Relaxed point defects in Zn5Mg3Pt4O16 (P2/m)

Each is one defect in a periodic cell, named by the atoms that it adds and removes. Nearby atoms may have rearranged, and its site needn't be the most stable one. Unless it was free, the lattice is the bulk crystal's, which may come from another functional.

Zn in place of one O atom (Mg12O63Pt16Zn21, charge -2), loosely relaxed in r2SCAN:
112
Lattice="-11.806 0 0.0227 -5.8717 6.1288 -8.5216 -5.8717 -6.1288 -8.5216" pbc="T T T"
Mg -20.641 -0.013 -16.975
O -20.432 -0.016 -14.936
Zn -17.125 0.016 -14.904
O -14.592 -0.007 -14.92
O -11.902 -0.007 -14.902
Pt -19.047 1.503 -14.925
Zn -10.187 -0.011 -13.705
Zn -15.511 -0.017 -13.176
O -19.114 -1.694 -12.872
O -13.25 -1.67 -12.866
O -13.254 1.645 -12.868
O -19.122 1.668 -12.875
O -10.275 -1.666 -12.691
O -10.278 1.646 -12.693
O -16.149 -1.721 -12.643
O -16.154 1.69 -12.648
Zn -19.128 -0.012 -11.951
Zn -13.085 -0.012 -11.884
O -17.545 -3.092 -10.671
O -14.842 -3.086 -10.662
O -11.631 -3.056 -10.694
O -8.927 -3.084 -10.697
Pt -10.258 -1.548 -10.665
O -17.521 -0.012 -10.662
O -14.842 -0.015 -10.681
Pt -10.257 1.527 -10.666
O -11.629 3.039 -10.694
O -17.55 3.071 -10.672
O -14.844 3.062 -10.666
O -8.926 3.063 -10.698
Pt -10.282 4.581 -10.658
Pt -16.195 -1.562 -10.633
O -11.583 -0.011 -10.632
O -8.913 -0.011 -10.631
Pt -16.198 1.538 -10.635
Pt -16.195 4.588 -10.636
Zn -13.23 -3.052 -9.396
Zn -7.331 -3.072 -9.411
Zn -13.236 3.032 -9.398
Zn -7.331 3.055 -9.413
O -10.347 -4.757 -8.591
O -16.223 -4.716 -8.608
O -16.205 -1.401 -8.633
O -10.27 -1.436 -8.64
O -16.204 1.382 -8.633
O -10.269 1.411 -8.642
O -16.222 4.691 -8.61
O -10.342 4.732 -8.598
O -13.307 -4.719 -8.462
Mg -14.742 -0.009 -8.51
Zn -11.76 -0.013 -8.482
Mg -8.824 -0.012 -8.517
Zn -5.877 -0.007 -8.518
O -13.301 4.698 -8.459
Mg -8.855 6.119 -8.511
Zn -5.898 6.116 -8.516
O -7.394 -4.724 -8.421
O -13.279 -1.404 -8.411
O -7.365 -1.421 -8.406
O -13.277 1.387 -8.409
O -7.368 1.403 -8.407
O -7.393 4.705 -8.421
Zn -10.342 -3.08 -7.602
Zn -16.199 -3.04 -7.599
Zn -16.197 3.016 -7.596
Zn -10.335 3.057 -7.61
Pt -7.352 -4.58 -6.394
O -11.923 -3.014 -6.355
Pt -13.299 -1.521 -6.374
Pt -7.366 -1.541 -6.379
O -14.644 -0.006 -6.418
O -11.881 -0.01 -6.394
O -8.724 -0.01 -6.416
O -6.024 -0.008 -6.374
Pt -13.295 1.505 -6.372
Pt -7.363 1.518 -6.38
O -11.911 2.991 -6.352
Pt -13.158 4.606 -6.399
Pt -7.349 4.56 -6.393
O -8.72 -3.062 -6.347
O -5.987 -3.018 -6.342
O -14.813 -2.82 -6.288
O -14.806 2.809 -6.285
O -8.715 3.037 -6.346
O -5.982 2.987 -6.348
Zn -10.331 -0.011 -5.138
Zn -4.386 -0.005 -5.149
Mg -14.743 -3.071 -4.302
Mg -11.798 -3.067 -4.276
Mg -5.867 -3.071 -4.277
O -13.268 -1.663 -4.343
O -7.361 -1.681 -4.347
O -13.264 1.642 -4.341
O -7.355 1.655 -4.35
Mg -11.792 3.04 -4.272
Mg -5.863 3.049 -4.281
Mg -14.739 3.051 -4.3
Mg -8.83 -3.041 -4.247
O -4.405 1.652 -4.151
Mg -8.823 3.015 -4.244
O -10.308 -1.669 -4.143
O -4.411 -1.668 -4.149
O -10.302 1.645 -4.14
Zn -13.288 -0.012 -3.368
Zn -7.405 -0.012 -3.399
O -5.75 -0.009 -2.203
O -11.663 -0.01 -2.117
O -8.975 -0.012 -2.074
O -3.065 -0.014 -2.089
Pt -10.321 1.517 -2.112
Pt -4.411 1.527 -2.134
Zn -6.07 -0.012 -0.213

Zn in place of one O atom (Mg12O63Pt16Zn21, charge -4), loosely relaxed in r2SCAN:
112
Lattice="-11.806 0 0.0227 -5.8717 6.1288 -8.5216 -5.8717 -6.1288 -8.5216" pbc="T T T"
Mg -20.598 -0.012 -16.992
Zn -11.754 -0.023 -17.003
Zn -17.61 -0.031 -16.88
Mg -14.722 -0.041 -16.944
O -14.783 -0.322 -14.953
O -17.624 -0.337 -14.891
O -20.493 -0.041 -14.922
O -11.915 -0.046 -14.905
Zn -10.286 0.009 -13.695
Zn -16.172 -0.08 -13.634
O -19.199 1.679 -12.873
O -13.201 1.676 -12.874
O -19.163 -1.688 -12.816
O -13.25 -1.687 -12.833
Mg -17.677 -3.078 -12.726
Mg -14.725 -3.079 -12.734
O -10.297 -1.661 -12.673
O -16.192 1.641 -12.672
O -16.196 -1.703 -12.57
O -10.292 1.59 -12.601
Zn -19.179 0.022 -11.921
Zn -13.213 0.017 -11.924
O -11.619 -3.077 -10.723
O -8.961 -3.076 -10.728
Pt -10.291 -1.532 -10.651
Pt -16.193 1.517 -10.652
O -17.54 3.051 -10.689
O -14.846 3.051 -10.69
O -11.636 3.055 -10.696
O -8.949 3.055 -10.703
Pt -16.193 -4.595 -10.57
O -17.542 -3.076 -10.604
O -14.843 -3.077 -10.613
Pt -16.19 -1.557 -10.575
O -17.532 -0.017 -10.618
O -14.849 -0.016 -10.59
O -11.628 -0.012 -10.604
O -8.948 -0.009 -10.583
Pt -10.293 1.528 -10.625
Pt -10.294 4.582 -10.613
Zn -13.123 -3.08 -9.454
Zn -7.452 -3.079 -9.471
Zn -13.201 3.057 -9.4
Zn -7.375 3.055 -9.424
O -10.283 -4.722 -8.625
O -10.283 -1.433 -8.625
O -16.195 1.387 -8.624
O -10.29 1.448 -8.619
O -16.198 4.719 -8.626
O -10.291 4.666 -8.604
O -13.268 -4.732 -8.461
O -7.365 -4.732 -8.463
O -16.188 -4.606 -8.527
O -16.186 -1.546 -8.537
O -13.262 -1.422 -8.465
O -7.365 -1.421 -8.464
Mg -14.721 -0.012 -8.473
Zn -5.881 0.001 -8.482
Zn -11.734 0.011 -8.36
Mg -8.853 0.019 -8.426
O -13.286 1.424 -8.372
O -7.367 1.423 -8.388
O -13.289 4.687 -8.368
O -7.365 4.684 -8.385
Zn -10.322 -3.079 -7.566
Zn -16.238 3.057 -7.599
Zn -15.008 -3.069 -7.489
Zn -5.638 -3.07 -7.492
Zn -10.333 3.056 -7.534
Pt -13.331 -4.567 -6.398
Pt -7.321 -4.568 -6.395
O -11.917 -3.08 -6.361
O -8.731 -3.08 -6.352
Pt -13.317 -1.582 -6.401
Pt -7.333 -1.583 -6.395
O -14.614 0.016 -6.406
O -6.052 0.02 -6.386
O -11.742 0.331 -6.375
O -8.922 0.308 -6.435
Pt -7.385 1.552 -6.353
Pt -7.381 4.554 -6.351
Pt -13.286 1.557 -6.337
O -14.724 3.054 -6.301
O -11.931 3.056 -6.278
O -8.736 3.053 -6.286
O -5.947 3.051 -6.323
Pt -13.289 4.551 -6.334
O -4.419 -3.014 -6.045
Zn -4.413 -0.041 -5.19
Zn -10.303 0.046 -5.108
Mg -14.853 -3.067 -4.43
Mg -5.798 -3.067 -4.448
O -13.321 -1.701 -4.354
O -7.338 -1.701 -4.352
Mg -11.829 -3.078 -4.298
Mg -8.82 -3.081 -4.294
O -13.291 1.663 -4.297
O -7.38 1.658 -4.313
Mg -5.882 3.047 -4.283
Mg -2.973 3.051 -4.286
O -4.423 1.633 -4.154
O -10.32 -1.671 -4.15
O -4.42 -1.598 -4.059
O -10.325 1.672 -4.042
Zn -13.309 -0.045 -3.399
Zn -7.344 -0.042 -3.4
Pt -10.321 -1.544 -2.131
O -11.662 -0.01 -2.094
O -8.979 -0.009 -2.065
O -5.76 -0.01 -2.076
O -3.074 -0.013 -2.055
Pt -4.419 1.508 -2.13

Zn in place of one O atom (Mg12O63Pt16Zn21, charge +1, atomic moments summing to 1 μB), loosely relaxed in r2SCAN:
112
Lattice="-11.806 0 0.0227 -5.8717 6.1288 -8.5216 -5.8717 -6.1288 -8.5216" pbc="T T T"
Mg -20.539 -0.007 -17.003
Zn -17.598 0.006 -16.965
Pt -19.102 -1.529 -14.87
Pt -13.228 -1.534 -14.898
O -17.706 -0.093 -14.889
O -20.461 -0.006 -14.921
O -14.575 -0.01 -14.921
O -11.901 0.016 -14.897
Pt -13.25 1.526 -14.845
Zn -10.231 0.021 -13.673
Zn -16.19 -0.015 -13.621
O -13.229 -1.668 -12.877
O -19.122 -1.677 -12.842
O -19.144 1.672 -12.824
O -13.238 1.666 -12.84
Mg -11.741 3.062 -12.767
Mg -17.653 -3.067 -12.708
O -10.286 -1.654 -12.721
O -10.259 1.68 -12.688
Mg -17.654 3.062 -12.719
Mg -14.712 3.062 -12.735
Mg -8.767 3.062 -12.694
O -16.155 -1.667 -12.617
O -16.171 1.658 -12.641
Zn -19.104 -0.011 -11.892
Zn -13.223 -0.009 -11.889
O -11.61 -3.066 -10.768
O -8.98 -3.066 -10.787
O -14.758 -3.066 -10.673
Pt -10.288 -1.521 -10.711
O -11.603 3.062 -10.669
Pt -16.106 -4.589 -10.618
O -17.428 -3.066 -10.571
Pt -16.106 -1.543 -10.618
O -17.471 -0.03 -10.587
O -14.792 0.011 -10.58
O -11.605 0.006 -10.628
O -8.927 -0.013 -10.625
Pt -16.152 1.527 -10.619
Pt -10.264 1.532 -10.649
O -17.5 3.063 -10.629
O -14.819 3.063 -10.648
O -8.919 3.063 -10.648
Pt -16.152 4.598 -10.619
Pt -10.264 4.593 -10.649
Zn -13.089 -3.065 -9.5
Zn -13.198 3.063 -9.368
Zn -7.304 3.064 -9.39
Zn -8.272 -3.064 -9.026
O -10.184 -4.642 -8.661
O -10.183 -1.492 -8.66
O -16.142 1.388 -8.59
O -10.256 1.403 -8.631
O -16.143 4.737 -8.59
O -10.257 4.722 -8.631
O -16.111 -4.565 -8.542
O -16.112 -1.566 -8.543
Zn -17.629 0.044 -8.469
Mg -14.667 0.004 -8.482
Mg -8.796 0.015 -8.514
Zn -17.628 6.082 -8.468
Mg -8.797 6.111 -8.513
O -13.232 -4.665 -8.395
O -7.294 -4.625 -8.364
Zn -17.549 -3.066 -8.422
O -13.23 -1.464 -8.395
O -7.294 -1.504 -8.364
Zn -11.725 -0.007 -8.441
O -13.221 1.407 -8.376
O -7.337 1.395 -8.406
O -13.221 4.719 -8.377
O -7.337 4.734 -8.406
Zn -15.046 -3.066 -7.583
Zn -16.174 3.063 -7.6
Zn -10.333 3.063 -7.617
Zn -10.488 -3.067 -7.531
O -6.054 -3.066 -6.361
O -14.589 0.002 -6.4
O -8.703 0.007 -6.399
O -6.03 -0.019 -6.376
O -11.837 0.088 -6.363
Pt -7.356 1.531 -6.377
O -8.696 3.063 -6.354
O -6.009 3.063 -6.38
Pt -13.329 -4.525 -6.338
O -11.935 -3.067 -6.266
O -8.734 -3.066 -6.335
Pt -13.329 -1.609 -6.338
Pt -7.378 -1.529 -6.323
Pt -13.232 1.525 -6.348
O -14.601 3.063 -6.338
O -11.893 3.062 -6.309
Zn -4.359 -0.026 -5.152
Zn -10.318 0.01 -5.099
O -7.357 1.662 -4.355
O -13.272 -1.679 -4.302
O -7.366 -1.671 -4.317
O -13.251 1.671 -4.32
Mg -14.732 3.062 -4.293
Mg -8.82 3.062 -4.258
Mg -5.878 3.062 -4.312
O -4.385 -1.684 -4.168
O -4.414 1.65 -4.2
O -10.299 -1.662 -4.119
O -10.285 1.661 -4.096
Zn -13.232 0.006 -3.37
Zn -7.351 0.005 -3.367
Pt -4.416 1.518 -2.19
O -11.6 0.026 -2.064
O -8.92 -0.015 -2.058
O -5.733 -0.01 -2.107
O -3.055 0.009 -2.102

Zn in place of one O atom (Mg12O63Pt16Zn21, charge -1, atomic moments summing to 0.8 μB), loosely relaxed in r2SCAN:
112
Lattice="-11.806 0 0.0227 -5.8717 6.1288 -8.5216 -5.8717 -6.1288 -8.5216" pbc="T T T"
Mg -20.633 -0.012 -16.971
O -20.408 -0.012 -14.928
Zn -17.131 0.003 -14.87
O -14.603 -0.008 -14.922
O -11.905 -0.008 -14.9
Pt -19.024 1.507 -14.92
Zn -10.175 -0.012 -13.705
Zn -15.451 -0.012 -13.129
O -19.111 -1.696 -12.873
O -13.26 -1.665 -12.872
O -13.263 1.64 -12.872
O -19.113 1.671 -12.875
O -16.152 -1.709 -12.661
O -10.279 -1.665 -12.692
O -10.28 1.644 -12.693
O -16.154 1.685 -12.663
Zn -19.134 -0.012 -11.956
Zn -13.055 -0.012 -11.889
O -17.536 -3.085 -10.669
O -14.847 -3.082 -10.666
O -11.623 -3.06 -10.691
O -8.929 -3.082 -10.696
Pt -10.256 -1.549 -10.665
O -17.525 -0.012 -10.668
O -14.848 -0.012 -10.688
Pt -10.255 1.527 -10.665
O -11.623 3.039 -10.69
O -17.539 3.062 -10.669
O -14.848 3.059 -10.668
O -8.93 3.062 -10.696
Pt -10.284 4.58 -10.656
Pt -16.198 -1.557 -10.642
O -11.576 -0.011 -10.629
O -8.913 -0.011 -10.634
Pt -16.199 1.535 -10.643
Pt -16.192 4.589 -10.634
Zn -13.234 -3.051 -9.394
Zn -7.329 -3.07 -9.41
Zn -13.237 3.033 -9.392
Zn -7.33 3.052 -9.409
O -10.339 -4.754 -8.591
O -16.217 -4.719 -8.609
O -16.211 -1.407 -8.643
O -10.271 -1.429 -8.644
O -16.212 1.385 -8.644
O -10.272 1.407 -8.643
O -16.217 4.694 -8.609
O -10.336 4.733 -8.597
O -13.295 -4.715 -8.454
Mg -14.747 -0.009 -8.508
Zn -11.764 -0.011 -8.477
Mg -8.824 -0.011 -8.518
Zn -5.884 -0.009 -8.524
O -13.29 4.698 -8.452
Mg -8.848 6.12 -8.526
Zn -5.89 6.118 -8.515
O -7.389 -4.723 -8.415
O -13.283 -1.403 -8.41
O -7.369 -1.422 -8.404
O -13.284 1.385 -8.409
O -7.371 1.404 -8.405
O -7.389 4.706 -8.414
Zn -10.341 -3.068 -7.618
Zn -16.199 -3.046 -7.604
Zn -16.2 3.021 -7.602
Zn -10.34 3.05 -7.619
Pt -7.361 -4.586 -6.393
O -11.915 -3.002 -6.356
O -6.013 -3.045 -6.351
Pt -13.303 -1.524 -6.374
Pt -7.371 -1.542 -6.378
O -14.653 -0.01 -6.415
O -11.897 -0.009 -6.39
O -8.722 -0.011 -6.412
O -6.033 -0.01 -6.375
Pt -13.304 1.507 -6.373
Pt -7.369 1.518 -6.379
O -11.911 2.982 -6.354
O -6.012 3.018 -6.355
Pt -13.149 4.599 -6.396
Pt -7.36 4.566 -6.392
O -8.721 -3.065 -6.35
O -14.798 -2.856 -6.297
O -14.8 2.832 -6.295
O -8.719 3.041 -6.349
Zn -10.339 -0.009 -5.136
Zn -4.39 -0.009 -5.141
O -7.357 1.656 -4.35
Mg -14.742 -3.077 -4.299
Mg -11.796 -3.059 -4.274
Mg -5.87 -3.075 -4.274
O -13.274 -1.667 -4.344
O -7.358 -1.682 -4.349
O -13.271 1.642 -4.343
Mg -11.794 3.035 -4.273
Mg -14.741 3.052 -4.3
Mg -5.868 3.051 -4.276
Mg -8.832 -3.034 -4.246
Mg -8.829 3.011 -4.245
O -10.309 -1.666 -4.141
O -4.41 -1.672 -4.142
O -10.306 1.646 -4.139
O -4.408 1.651 -4.141
Zn -13.286 -0.012 -3.377
Zn -7.408 -0.013 -3.402
O -5.747 -0.011 -2.201
O -11.66 -0.012 -2.116
O -8.975 -0.013 -2.074
O -3.073 -0.011 -2.096
Pt -10.319 1.515 -2.112
Pt -4.411 1.528 -2.132
Zn -6.066 -0.008 -0.209

Zn in place of one O atom (Mg12O63Pt16Zn21, charge -3, atomic moments summing to 1 μB), loosely relaxed in r2SCAN:
112
Lattice="-11.806 0 0.0227 -5.8717 6.1288 -8.5216 -5.8717 -6.1288 -8.5216" pbc="T T T"
Mg -20.596 -0.004 -16.993
Mg -14.719 -0.029 -16.96
Zn -11.754 -0.018 -17.003
Zn -17.615 -0.026 -16.907
O -17.673 -0.245 -14.879
O -14.737 -0.238 -14.936
O -20.481 -0.014 -14.92
O -11.927 -0.019 -14.903
Zn -10.286 0.02 -13.697
Zn -16.177 -0.065 -13.633
O -19.188 1.686 -12.869
O -13.213 1.685 -12.873
O -19.163 -1.685 -12.823
O -13.25 -1.684 -12.84
Mg -14.702 3.051 -12.785
Mg -17.678 -3.077 -12.73
Mg -14.725 -3.077 -12.737
O -10.297 -1.66 -12.69
O -16.192 1.642 -12.658
O -16.197 -1.695 -12.585
O -10.291 1.592 -12.589
Zn -19.177 0.021 -11.921
Zn -13.217 0.018 -11.926
O -11.615 -3.076 -10.735
O -8.967 -3.076 -10.741
Pt -10.292 -1.526 -10.664
O -17.537 3.052 -10.667
O -14.848 3.053 -10.669
O -11.633 3.055 -10.682
O -8.951 3.055 -10.69
Pt -16.193 -4.596 -10.582
O -17.544 -3.077 -10.614
O -14.842 -3.076 -10.621
Pt -16.195 -1.558 -10.586
O -17.532 -0.017 -10.613
O -14.849 -0.02 -10.586
O -11.632 -0.011 -10.61
O -8.944 -0.009 -10.587
Pt -16.191 1.517 -10.638
Pt -10.294 1.525 -10.615
Pt -16.193 4.589 -10.638
Pt -10.293 4.586 -10.609
Zn -13.119 -3.078 -9.474
Zn -7.457 -3.074 -9.495
Zn -13.201 3.055 -9.39
Zn -7.373 3.056 -9.413
O -10.286 -4.719 -8.636
O -10.286 -1.43 -8.638
O -16.195 1.381 -8.608
O -10.291 1.434 -8.599
O -16.196 4.725 -8.609
O -10.29 4.678 -8.591
O -7.368 -4.711 -8.453
O -16.189 -4.597 -8.536
O -16.188 -1.556 -8.543
O -13.259 -1.44 -8.45
O -7.369 -1.437 -8.453
Mg -14.723 -0.02 -8.472
Zn -5.881 -0.004 -8.482
O -13.262 -4.713 -8.449
Zn -11.743 0.006 -8.388
Mg -8.848 0.01 -8.441
O -13.283 1.413 -8.372
O -7.369 1.416 -8.388
O -13.283 4.696 -8.37
O -7.369 4.694 -8.386
Zn -10.319 -3.074 -7.596
Zn -16.237 3.055 -7.598
Zn -15.014 -3.073 -7.515
Zn -5.631 -3.077 -7.521
Zn -10.333 3.056 -7.548
Pt -13.3 -4.545 -6.388
Pt -7.347 -4.547 -6.388
Pt -13.293 -1.608 -6.389
Pt -7.352 -1.605 -6.388
O -14.605 -0.011 -6.401
O -6.059 -0.005 -6.383
O -11.8 0.227 -6.358
O -8.872 0.217 -6.415
Pt -7.389 1.534 -6.356
Pt -7.386 4.571 -6.354
O -11.884 -3.079 -6.344
O -8.76 -3.077 -6.339
Pt -13.281 1.537 -6.341
O -14.695 3.054 -6.316
O -11.936 3.053 -6.287
O -8.73 3.053 -6.296
O -5.974 3.051 -6.335
Pt -13.28 4.571 -6.339
O -4.417 -3.038 -6.055
Zn -4.414 -0.047 -5.183
Zn -10.308 0.04 -5.106
Mg -14.853 -3.071 -4.411
Mg -5.797 -3.071 -4.429
O -7.344 -1.708 -4.352
Mg -11.817 -3.078 -4.264
O -13.312 -1.709 -4.349
O -13.291 1.661 -4.303
O -7.38 1.658 -4.32
Mg -5.885 3.05 -4.29
Mg -2.972 3.052 -4.294
O -4.424 1.634 -4.168
O -10.32 -1.667 -4.135
O -4.419 -1.608 -4.056
O -10.326 1.67 -4.058
Zn -13.306 -0.044 -3.398
Zn -7.346 -0.041 -3.403
O -11.663 -0.007 -2.089
O -8.977 -0.005 -2.061
O -5.763 -0.011 -2.084
O -3.07 -0.012 -2.061
Pt -4.42 1.502 -2.141

Zn in place of one Pt atom (Mg12O64Pt15Zn21, charge -2), loosely relaxed in r2SCAN:
112
Lattice="-11.806 0 0.0227 -5.8717 6.1288 -8.5216 -5.8717 -6.1288 -8.5216" pbc="T T T"
Zn -23.535 0 -17.004
Mg -20.579 0.026 -16.978
Mg -14.703 0.002 -17.03
Pt -19.149 -1.531 -14.878
Pt -13.241 -1.528 -14.897
O -20.538 -0.087 -14.937
O -17.762 -0.088 -14.896
O -14.582 -0.003 -14.928
O -11.906 -0.004 -14.89
Zn -19.146 1.533 -14.883
Pt -13.24 1.526 -14.895
Zn -16.254 -0.022 -13.667
Zn -10.199 -0.017 -13.682
O -13.241 -1.677 -12.87
O -13.239 1.672 -12.867
O -19.145 -1.68 -12.844
O -19.14 1.688 -12.833
O -16.173 -1.683 -12.669
O -10.291 -1.68 -12.679
O -16.162 1.65 -12.68
O -10.298 1.652 -12.687
Zn -19.141 0.037 -11.963
Zn -13.238 -0.002 -11.914
O -17.531 -3.066 -10.669
O -14.838 -3.068 -10.671
O -11.619 -3.063 -10.68
O -8.929 -3.063 -10.686
Pt -10.278 -1.531 -10.659
O -17.512 -0.004 -10.657
O -11.62 -0.002 -10.657
Pt -16.183 1.532 -10.658
Pt -10.281 1.532 -10.665
O -17.524 3.062 -10.682
O -14.832 3.063 -10.68
O -11.63 3.067 -10.683
O -8.942 3.067 -10.69
Pt -16.18 -1.538 -10.648
O -14.836 -0.003 -10.616
O -8.94 0.001 -10.628
Zn -7.325 -3.066 -9.396
Zn -13.229 3.068 -9.384
Zn -7.326 3.062 -9.43
Zn -13.227 -3.103 -9.341
O -16.203 -4.702 -8.616
O -10.255 -4.689 -8.626
O -16.197 -1.404 -8.628
O -10.271 -1.399 -8.638
O -16.189 1.42 -8.626
O -10.282 1.424 -8.633
O -16.186 4.72 -8.625
O -10.295 4.731 -8.63
Zn -17.676 0.002 -8.511
Mg -14.73 -0.004 -8.5
Zn -11.77 -0.007 -8.499
Mg -8.825 0.008 -8.523
Zn -11.793 -6.066 -8.43
O -13.268 -4.734 -8.423
O -7.36 -4.722 -8.402
O -13.268 -1.408 -8.403
O -7.365 -1.408 -8.403
O -13.267 1.409 -8.393
O -7.361 1.416 -8.405
O -13.269 4.698 -8.383
O -7.364 4.712 -8.405
Zn -16.148 -3.046 -7.586
Zn -10.391 -3.04 -7.598
Zn -16.202 3.075 -7.613
Zn -10.35 3.082 -7.627
O -8.702 -3.062 -6.351
O -6.032 -3.062 -6.357
Pt -13.265 -1.548 -6.365
Pt -7.368 -1.526 -6.374
O -14.634 0.006 -6.407
O -11.919 0.013 -6.373
O -8.717 0.003 -6.412
O -6.026 0.003 -6.378
Pt -13.278 1.524 -6.363
Pt -7.368 1.526 -6.376
O -6.025 3.061 -6.353
O -14.668 -2.986 -6.325
O -11.872 -2.987 -6.335
O -14.638 3.043 -6.327
O -11.912 3.042 -6.333
O -8.714 3.06 -6.35
Zn -10.333 -0.015 -5.12
Zn -4.385 -0.016 -5.131
Mg -14.725 -3.098 -4.286
Mg -11.809 -3.098 -4.297
Mg -8.846 -3.067 -4.259
Mg -5.88 -3.066 -4.263
O -13.272 -1.658 -4.34
O -7.368 -1.666 -4.346
O -13.273 1.665 -4.333
O -7.368 1.663 -4.349
Mg -11.79 3.064 -4.25
Mg -5.886 3.057 -4.252
Mg -2.941 3.064 -4.267
O -4.407 -1.675 -4.154
O -4.411 1.657 -4.159
Mg -8.842 3.056 -4.247
O -10.313 -1.677 -4.148
O -10.309 1.658 -4.149
Zn -13.272 -0.008 -3.376
Zn -7.365 0.001 -3.358
Pt -10.31 -1.537 -2.126
Pt -4.412 -1.529 -2.131
O -11.649 -0.004 -2.12
O -8.972 -0.002 -2.083
O -5.742 0.003 -2.123
O -3.062 -0.001 -2.096
Pt -10.31 1.532 -2.117
Pt -4.408 1.533 -2.127

Zn in place of one Pt atom (Mg12O64Pt15Zn21, charge -1, atomic moments summing to 0.9 μB), loosely relaxed in r2SCAN:
112
Lattice="-11.806 0 0.0227 -5.8717 6.1288 -8.5216 -5.8717 -6.1288 -8.5216" pbc="T T T"
Mg -20.589 0.022 -16.975
Zn -17.654 0.046 -16.965
Zn -11.732 0.002 -17.028
Pt -19.14 -1.537 -14.887
Pt -13.241 -1.534 -14.9
O -20.528 -0.085 -14.932
O -17.765 -0.092 -14.902
O -14.58 -0.002 -14.931
O -11.909 -0.003 -14.894
Zn -19.151 1.53 -14.864
Pt -13.24 1.534 -14.899
Zn -16.244 -0.023 -13.664
Zn -10.206 -0.017 -13.68
O -19.144 -1.673 -12.863
O -13.242 -1.673 -12.875
O -13.24 1.671 -12.873
O -19.137 1.684 -12.842
O -16.176 -1.682 -12.665
O -10.288 -1.678 -12.677
O -16.164 1.649 -12.679
O -10.296 1.652 -12.687
Zn -19.141 0.036 -11.954
Zn -13.241 -0.001 -11.917
O -17.529 -3.066 -10.669
O -14.836 -3.07 -10.664
O -11.622 -3.064 -10.679
O -8.932 -3.063 -10.686
Pt -10.28 -1.529 -10.659
O -17.513 -0.005 -10.658
O -11.62 0 -10.658
Pt -16.181 1.528 -10.656
Pt -10.283 1.533 -10.665
O -17.523 3.062 -10.683
O -14.834 3.064 -10.676
O -11.631 3.069 -10.682
O -8.944 3.071 -10.688
Pt -16.18 -1.537 -10.646
O -14.835 -0.004 -10.615
O -8.941 0.003 -10.631
Zn -7.32 -3.063 -9.4
Zn -13.227 3.06 -9.396
Zn -7.321 3.061 -9.432
Zn -13.219 -3.111 -9.349
O -16.197 -4.704 -8.613
O -10.276 -4.692 -8.63
O -16.196 -1.404 -8.627
O -10.279 -1.395 -8.639
O -16.188 1.419 -8.627
O -10.285 1.426 -8.635
O -16.19 4.72 -8.623
O -10.311 4.741 -8.623
Mg -8.829 -6.12 -8.509
Zn -17.675 0.002 -8.508
Mg -14.729 -0.006 -8.501
Zn -11.769 -0.004 -8.5
Mg -8.823 0.01 -8.524
O -13.244 -4.748 -8.399
O -7.359 -4.722 -8.405
O -13.262 -1.42 -8.399
O -7.365 -1.407 -8.404
O -13.26 1.404 -8.393
O -7.358 1.416 -8.406
O -13.268 4.699 -8.38
O -7.37 4.715 -8.406
Zn -16.163 -3.043 -7.582
Zn -10.39 -3.031 -7.592
Zn -16.211 3.071 -7.61
Zn -10.345 3.076 -7.618
O -8.707 -3.061 -6.353
O -6.029 -3.061 -6.355
Pt -13.274 -1.546 -6.373
Pt -7.367 -1.53 -6.377
O -14.631 0.011 -6.405
O -11.924 0.007 -6.369
O -8.714 0.004 -6.412
O -6.03 0.004 -6.377
Pt -13.27 1.531 -6.365
Pt -7.369 1.533 -6.379
O -8.717 3.063 -6.351
O -6.022 3.062 -6.353
O -14.659 -2.994 -6.332
O -11.882 -2.991 -6.338
O -11.908 3.044 -6.332
O -14.632 3.051 -6.332
Zn -10.326 -0.015 -5.119
Zn -4.388 -0.013 -5.132
O -7.369 1.663 -4.352
Mg -14.727 -3.096 -4.282
Mg -11.802 -3.096 -4.297
Mg -8.845 -3.067 -4.259
Mg -5.882 -3.067 -4.264
O -13.269 -1.658 -4.348
O -7.367 -1.665 -4.349
O -13.275 1.665 -4.337
Mg -5.888 3.06 -4.254
Mg -2.942 3.064 -4.267
O -4.412 1.658 -4.154
Mg -11.788 3.059 -4.248
Mg -8.841 3.056 -4.246
O -10.311 -1.675 -4.143
O -4.406 -1.672 -4.145
O -10.309 1.655 -4.142
Zn -13.272 -0.008 -3.377
Zn -7.372 0.001 -3.366
Pt -10.311 -1.536 -2.123
Pt -4.416 -1.527 -2.129
O -11.649 -0.004 -2.118
O -8.969 -0.002 -2.076
O -5.748 0.009 -2.118
O -3.066 0 -2.096
Pt -10.309 1.531 -2.115
Pt -4.409 1.536 -2.129
